Relaxed structures: Fm-3m SrTe(100) on F-43m NdPdBi(110)

3 cells of SrTe(100) on 2 of NdPdBi(110), with [011] along [1-10]; the film is strained by +1.8% and −4.1% in the plane and +0.6% along its normal. The learned potential PET-MAD placed the film on the substrate, for up to three pairs of terminations. DFT then relaxed up to 6 Å on each side of the interface, with the rest of the substrate held and the rest of the film rigid, and the same atoms of each slab alone.

The interface (20 Bi, 20 Nd, 20 Pd, 18 Sr and 18 Te atoms), relaxed in r2SCAN+rVV10:
96
Lattice="4.8059 0 0 0 13.5931 0 0 0 56" pbc="T T F"
Bi 2.405 0.019 7.098
Bi 2.405 6.816 7.098
Nd 2.404 3.409 7.179
Nd 2.404 10.206 7.179
Pd 0.005 5.11 7.376
Pd 0.005 11.907 7.376
Pd 2.402 1.71 9.591
Bi 4.804 3.364 9.614
Nd 0 6.788 9.559
Pd 2.402 8.506 9.591
Bi 4.804 10.161 9.614
Nd 0 13.584 9.559
Bi 2.403 0 12.04
Nd 2.403 3.398 12.04
Pd 0 5.097 12.04
Bi 2.403 6.797 12.04
Nd 2.403 10.195 12.04
Pd 0 11.894 12.04
Nd 0 0 14.443
Pd 2.403 1.699 14.443
Bi 0 3.398 14.443
Nd 0 6.797 14.443
Pd 2.403 8.496 14.443
Bi 0 10.195 14.443
Bi 2.403 0 16.846
Nd 2.403 3.398 16.846
Pd 0 5.097 16.846
Bi 2.403 6.797 16.846
Nd 2.403 10.195 16.846
Pd 0 11.894 16.846
Nd 0 0 19.249
Pd 2.403 1.699 19.249
Bi 0 3.398 19.249
Nd 0 6.797 19.249
Pd 2.403 8.496 19.249
Bi 0 10.195 19.249
Bi 2.403 0 21.652
Nd 2.403 3.398 21.652
Pd 0 5.097 21.652
Bi 2.403 6.797 21.652
Nd 2.403 10.195 21.652
Pd 0 11.894 21.652
Nd 0 0 24.055
Pd 2.403 1.699 24.055
Bi 0 3.398 24.055
Nd 0 6.797 24.055
Pd 2.403 8.496 24.055
Bi 0 10.195 24.055
Nd 2.403 3.401 26.421
Pd 0.001 11.874 26.406
Bi 2.403 13.505 26.411
Pd 0.001 5.191 26.49
Nd 2.404 10.14 26.501
Bi 2.404 6.759 26.556
Pd 2.404 1.652 28.619
Bi 0.001 3.27 28.746
Pd 2.405 8.444 28.839
Bi 0.001 10.229 28.838
Nd 0.001 13.566 28.82
Nd 0.002 6.74 29.112
Sr 2.409 11.084 31.658
Sr 2.409 2.34 31.802
Te 0.006 13.523 31.98
Te 0.007 4.679 32.112
Te 0.007 8.834 32.181
Sr 2.409 6.767 32.48
Te 2.41 2.212 35.309
Te 2.41 11.27 35.302
Sr 0.007 13.524 35.353
Sr 0.007 4.456 35.471
Sr 0.007 9.042 35.488
Te 2.41 6.741 35.61
Sr 2.41 2.21 38.784
Te 0.007 4.475 38.784
Sr 2.41 6.741 38.784
Te 0.007 9.007 38.784
Sr 2.41 11.272 38.784
Te 0.007 13.538 38.784
Te 2.41 2.21 42.143
Sr 0.007 4.475 42.143
Te 2.41 6.741 42.143
Sr 0.007 9.007 42.143
Te 2.41 11.272 42.143
Sr 0.007 13.538 42.143
Sr 2.416 2.214 45.502
Te 0.011 4.48 45.457
Sr 2.416 6.745 45.502
Te 0.011 9.011 45.457
Sr 2.416 11.276 45.502
Te 0.011 13.542 45.457
Sr 0.013 4.479 48.725
Sr 0.013 9.011 48.725
Sr 0.013 13.542 48.725
Te 2.414 2.215 48.855
Te 2.414 6.746 48.855
Te 2.414 11.277 48.855

The strained slab of Fm-3m SrTe(100) alone (18 Sr and 18 Te atoms), relaxed in r2SCAN+rVV10:
36
Lattice="4.8059 0 0 0 13.5931 0 0 0 30.24" pbc="T T F"
Te 0.01 4.474 6.729
Te 0.01 9.005 6.729
Te 0.01 13.536 6.729
Sr 2.414 2.208 6.859
Sr 2.414 6.739 6.859
Sr 2.414 11.27 6.859
Te 2.41 2.207 10.126
Sr 0.009 4.472 10.081
Te 2.41 6.738 10.126
Sr 0.009 9.003 10.081
Te 2.41 11.269 10.126
Sr 0.009 13.534 10.081
Sr 2.409 2.204 13.44
Te 0.007 4.47 13.44
Sr 2.409 6.735 13.44
Te 0.007 9.001 13.44
Sr 2.409 11.267 13.44
Te 0.007 13.532 13.44
Te 2.409 2.204 16.799
Sr 0.007 4.47 16.799
Te 2.409 6.735 16.799
Sr 0.007 9.001 16.799
Te 2.409 11.267 16.799
Sr 0.007 13.532 16.799
Te 0.01 4.474 20.113
Te 0.01 9.005 20.113
Te 0.01 13.537 20.113
Sr 2.415 2.208 20.158
Sr 2.415 6.739 20.158
Sr 2.415 11.27 20.158
Sr 0.012 4.474 23.381
Sr 0.012 9.005 23.381
Sr 0.012 13.536 23.381
Te 2.414 2.21 23.511
Te 2.414 6.741 23.511
Te 2.414 11.272 23.511
